Relaxed surfaces of HgTi2Cu (P4mm)

Miller indices refer to the conventional cell with roughly a = 3.1 Å, c = 41.4 Å. A slab's termination, or an adsorbate's site, needn't be the most stable one. Unless it was free, the lattice is the bulk crystal's, which may come from another functional.

A (001) slab (6 Cu, 6 Hg and 12 Ti atoms, net moment 0.5 μB), relaxed in r2SCAN with the first 12 atoms held:
24
Lattice="3.0878 0 0 0 3.0878 0 0 0 53.8333" pbc="T T F"
Hg 1.544 1.544 6.144
Ti 0 0 8.063
Ti 1.544 1.544 9.824
Cu 0 0 11.249
Cu 1.544 1.544 12.529
Ti 0 0 13.971
Ti 1.544 1.544 15.704
Hg 0 0 17.653
Ti 1.544 1.544 19.636
Hg 0 0 21.624
Ti 1.544 1.544 23.623
Hg 0 0 25.622
Ti 1.544 1.544 27.608
Hg 0 0 29.585
Ti 1.544 1.544 31.535
Ti 0 0 33.269
Cu 1.544 1.544 34.717
Cu 0 0 35.982
Ti 1.544 1.544 37.396
Cu 0 0 38.814
Cu 1.544 1.544 40.072
Ti 0 0 41.524
Ti 1.544 1.544 43.279
Hg 0 0 45.201

A (001) slab with F added as an adsorbate (24 Cu, 1 F, 24 Hg and 48 Ti atoms, net moment 2.2 μB), relaxed in r2SCAN with the first 52 atoms held:
97
Lattice="6.1756 0 0 0 6.1756 0 0 0 53.8333" pbc="T T F"
Hg 0 0 6.145
Hg 3.088 0 6.145
Hg 0 3.088 6.145
Hg 3.088 3.088 6.145
Ti 1.544 1.544 8.068
Ti 4.632 1.544 8.068
Ti 1.544 4.632 8.068
Ti 4.632 4.632 8.068
Ti 0 0 9.824
Ti 3.088 0 9.824
Ti 0 3.088 9.824
Ti 3.088 3.088 9.824
Cu 1.544 1.544 11.26
Cu 4.632 1.544 11.26
Cu 1.544 4.632 11.26
Cu 4.632 4.632 11.26
Cu 0 0 12.519
Cu 3.088 0 12.519
Cu 0 3.088 12.519
Cu 3.088 3.088 12.519
Ti 1.544 1.544 13.937
Ti 4.632 1.544 13.937
Ti 1.544 4.632 13.937
Ti 4.632 4.632 13.937
Cu 0 0 15.349
Cu 3.088 0 15.349
Cu 0 3.088 15.349
Cu 3.088 3.088 15.349
Cu 1.544 1.544 16.615
Cu 4.632 1.544 16.615
Cu 1.544 4.632 16.615
Cu 4.632 4.632 16.615
Ti 0 0 18.064
Ti 3.088 0 18.064
Ti 0 3.088 18.064
Ti 3.088 3.088 18.064
Ti 1.544 1.544 19.796
Ti 4.632 1.544 19.796
Ti 1.544 4.632 19.796
Ti 4.632 4.632 19.796
Hg 0 0 21.745
Hg 3.088 0 21.745
Hg 0 3.088 21.745
Hg 3.088 3.088 21.745
Ti 1.544 1.544 23.724
Ti 4.632 1.544 23.724
Ti 1.544 4.632 23.724
Ti 4.632 4.632 23.724
Hg 0 0 25.711
Hg 3.088 0 25.711
Hg 0 3.088 25.711
Hg 3.088 3.088 25.711
Ti 1.544 1.543 27.711
Ti 4.632 1.544 27.711
Ti 1.544 4.632 27.711
Ti 4.632 4.632 27.711
Hg 0 0 29.712
Hg 3.088 0 29.712
Hg 0 3.088 29.711
Hg 3.088 3.088 29.711
Ti 1.544 1.545 31.699
Ti 4.632 1.546 31.699
Ti 1.544 4.63 31.699
Ti 4.632 4.63 31.699
Hg 0 0 33.681
Hg 3.088 0 33.681
Hg 0 3.088 33.685
Hg 3.088 3.088 33.685
Ti 1.544 1.542 35.635
Ti 4.632 1.542 35.635
Ti 1.544 4.634 35.635
Ti 4.632 4.633 35.635
Ti 3.089 0 37.373
Ti 6.175 0 37.373
Ti 3.089 3.088 37.367
Ti 6.175 3.088 37.367
Cu 1.544 1.54 38.809
Cu 4.632 1.542 38.811
Cu 1.544 4.635 38.809
Cu 4.632 4.634 38.811
Cu 3.116 0 40.1
Cu 6.147 0 40.1
Cu 3.113 3.088 40.083
Cu 6.15 3.088 40.083
Ti 1.544 1.553 41.488
Ti 1.544 4.622 41.488
Ti 4.632 1.558 41.577
Ti 4.632 4.617 41.577
Ti 0.077 0 43.272
Ti 3.01 0 43.272
Ti 0.102 3.088 43.334
Ti 2.986 3.088 43.334
Hg 4.632 1.529 45.114
Hg 4.632 4.647 45.114
Hg 1.544 1.589 45.387
Hg 1.544 4.587 45.387
F 1.544 0 46.999

A (001) slab with F added as an adsorbate (24 Cu, 1 F, 24 Hg and 48 Ti atoms, net moment 2.3 μB), relaxed in r2SCAN with the first 48 atoms held:
97
Lattice="6.1756 0 0 0 6.1756 0 0 0 53.8333" pbc="T T F"
Hg 1.544 1.544 6.144
Hg 4.632 1.544 6.144
Hg 1.544 4.632 6.144
Hg 4.632 4.632 6.144
Ti 0 0 8.063
Ti 3.088 0 8.063
Ti 0 3.088 8.063
Ti 3.088 3.088 8.063
Ti 1.544 1.544 9.824
Ti 4.632 1.544 9.824
Ti 1.544 4.632 9.824
Ti 4.632 4.632 9.824
Cu 0 0 11.249
Cu 3.088 0 11.249
Cu 0 3.088 11.249
Cu 3.088 3.088 11.249
Cu 1.544 1.544 12.529
Cu 4.632 1.544 12.529
Cu 1.544 4.632 12.529
Cu 4.632 4.632 12.529
Ti 0 0 13.971
Ti 3.088 0 13.971
Ti 0 3.088 13.971
Ti 3.088 3.088 13.971
Ti 1.544 1.544 15.704
Ti 4.632 1.544 15.704
Ti 1.544 4.632 15.704
Ti 4.632 4.632 15.704
Hg 0 0 17.653
Hg 3.088 0 17.653
Hg 0 3.088 17.653
Hg 3.088 3.088 17.653
Ti 1.544 1.544 19.636
Ti 4.632 1.544 19.636
Ti 1.544 4.632 19.636
Ti 4.632 4.632 19.636
Hg 0 0 21.624
Hg 3.088 0 21.624
Hg 0 3.088 21.624
Hg 3.088 3.088 21.624
Ti 1.544 1.544 23.623
Ti 4.632 1.544 23.623
Ti 1.544 4.632 23.623
Ti 4.632 4.632 23.623
Hg 0 0 25.622
Hg 3.088 0 25.622
Hg 0 3.088 25.622
Hg 3.088 3.088 25.622
Ti 1.544 1.544 27.61
Ti 4.631 1.544 27.61
Ti 1.544 4.632 27.61
Ti 4.631 4.632 27.61
Hg 0 0 29.592
Hg 3.088 0 29.594
Hg 0 3.087 29.592
Hg 3.088 3.088 29.594
Ti 1.543 1.544 31.544
Ti 4.632 1.543 31.544
Ti 1.543 4.631 31.545
Ti 4.633 4.632 31.545
Ti 0.001 0.001 33.276
Ti 3.088 3.088 33.273
Ti 6.175 3.086 33.276
Ti 3.087 6.175 33.273
Cu 1.547 1.547 34.723
Cu 4.628 1.541 34.723
Cu 1.541 4.628 34.722
Cu 4.634 4.634 34.722
Cu 0.004 0.006 35.99
Cu 3.092 3.091 35.989
Cu 6.171 3.082 35.989
Cu 3.083 6.172 35.989
Ti 1.548 1.546 37.409
Ti 4.626 1.541 37.409
Ti 1.54 4.629 37.404
Ti 4.634 4.634 37.404
Cu 0.003 0.009 38.828
Cu 3.091 3.091 38.826
Cu 6.17 3.078 38.828
Cu 3.083 6.172 38.826
Cu 1.576 1.547 40.096
Cu 4.597 1.54 40.096
Cu 1.564 4.628 40.078
Cu 4.609 4.635 40.078
Ti 6.173 3.096 41.495
Ti -0.001 6.167 41.495
Ti 3.087 3.103 41.585
Ti 3.085 6.159 41.585
Ti 1.464 1.544 43.271
Ti 4.707 1.543 43.271
Ti 1.435 4.631 43.336
Ti 4.737 4.631 43.337
Hg 3.084 0.014 45.115
Hg 3.085 3.073 45.116
Hg 6.172 3.131 45.397
Hg 6.171 6.13 45.396
F 0 1.542 47.01

A (001) slab with F added as an adsorbate (24 Cu, 1 F, 24 Hg and 48 Ti atoms, net moment 2.1 μB), relaxed in r2SCAN with the first 48 atoms held:
97
Lattice="6.1756 0 0 0 6.1756 0 0 0 53.8333" pbc="T T F"
Hg 1.544 1.544 6.144
Hg 4.632 1.544 6.144
Hg 1.544 4.632 6.144
Hg 4.632 4.632 6.144
Ti 0 0 8.063
Ti 3.088 0 8.063
Ti 0 3.088 8.063
Ti 3.088 3.088 8.063
Ti 1.544 1.544 9.824
Ti 4.632 1.544 9.824
Ti 1.544 4.632 9.824
Ti 4.632 4.632 9.824
Cu 0 0 11.249
Cu 3.088 0 11.249
Cu 0 3.088 11.249
Cu 3.088 3.088 11.249
Cu 1.544 1.544 12.529
Cu 4.632 1.544 12.529
Cu 1.544 4.632 12.529
Cu 4.632 4.632 12.529
Ti 0 0 13.971
Ti 3.088 0 13.971
Ti 0 3.088 13.971
Ti 3.088 3.088 13.971
Ti 1.544 1.544 15.704
Ti 4.632 1.544 15.704
Ti 1.544 4.632 15.704
Ti 4.632 4.632 15.704
Hg 0 0 17.653
Hg 3.088 0 17.653
Hg 0 3.088 17.653
Hg 3.088 3.088 17.653
Ti 1.544 1.544 19.636
Ti 4.632 1.544 19.636
Ti 1.544 4.632 19.636
Ti 4.632 4.632 19.636
Hg 0 0 21.624
Hg 3.088 0 21.624
Hg 0 3.088 21.624
Hg 3.088 3.088 21.624
Ti 1.544 1.544 23.623
Ti 4.632 1.544 23.623
Ti 1.544 4.632 23.623
Ti 4.632 4.632 23.623
Hg 0 0 25.622
Hg 3.088 0 25.622
Hg 0 3.088 25.622
Hg 3.088 3.088 25.622
Ti 1.544 1.544 27.611
Ti 4.631 1.544 27.611
Ti 1.544 4.632 27.611
Ti 4.631 4.632 27.611
Hg 3.087 0.001 29.596
Hg 6.175 0.001 29.596
Hg 3.087 3.089 29.596
Hg 6.175 3.089 29.595
Ti 1.543 1.545 31.548
Ti 4.63 1.546 31.549
Ti 1.542 4.633 31.549
Ti 4.631 4.632 31.549
Ti 3.087 0.001 33.279
Ti 6.174 0.002 33.279
Ti -0.001 3.088 33.28
Ti 3.085 3.09 33.279
Cu 1.545 1.543 34.729
Cu 4.628 1.548 34.728
Cu 1.54 4.636 34.728
Cu 4.633 4.631 34.728
Cu 6.171 0.006 35.995
Cu 0.003 3.085 35.995
Cu 3.082 3.092 35.995
Cu 3.089 6.174 35.995
Ti 1.545 1.542 37.417
Ti 4.627 1.548 37.412
Ti 1.54 4.636 37.412
Ti 4.632 4.631 37.41
Cu 3.088 0 38.834
Cu 6.173 0.008 38.834
Cu 0.006 3.082 38.835
Cu 3.079 3.091 38.834
Cu 1.553 1.535 40.106
Cu 4.62 1.542 40.093
Cu 1.546 4.643 40.093
Cu 4.629 4.635 40.073
Ti 3.097 3.102 41.545
Ti 6.164 3.099 41.524
Ti 6.161 6.167 41.545
Ti 3.1 6.163 41.567
Ti 1.522 1.565 43.243
Ti 4.641 1.562 43.311
Ti 1.526 4.622 43.311
Ti 4.672 4.591 43.371
Hg 3.09 6.173 45.202
Hg 0.007 0.02 45.29
Hg 3.068 3.081 45.29
Hg 6.105 3.159 45.34
F 1.224 1.863 46.721
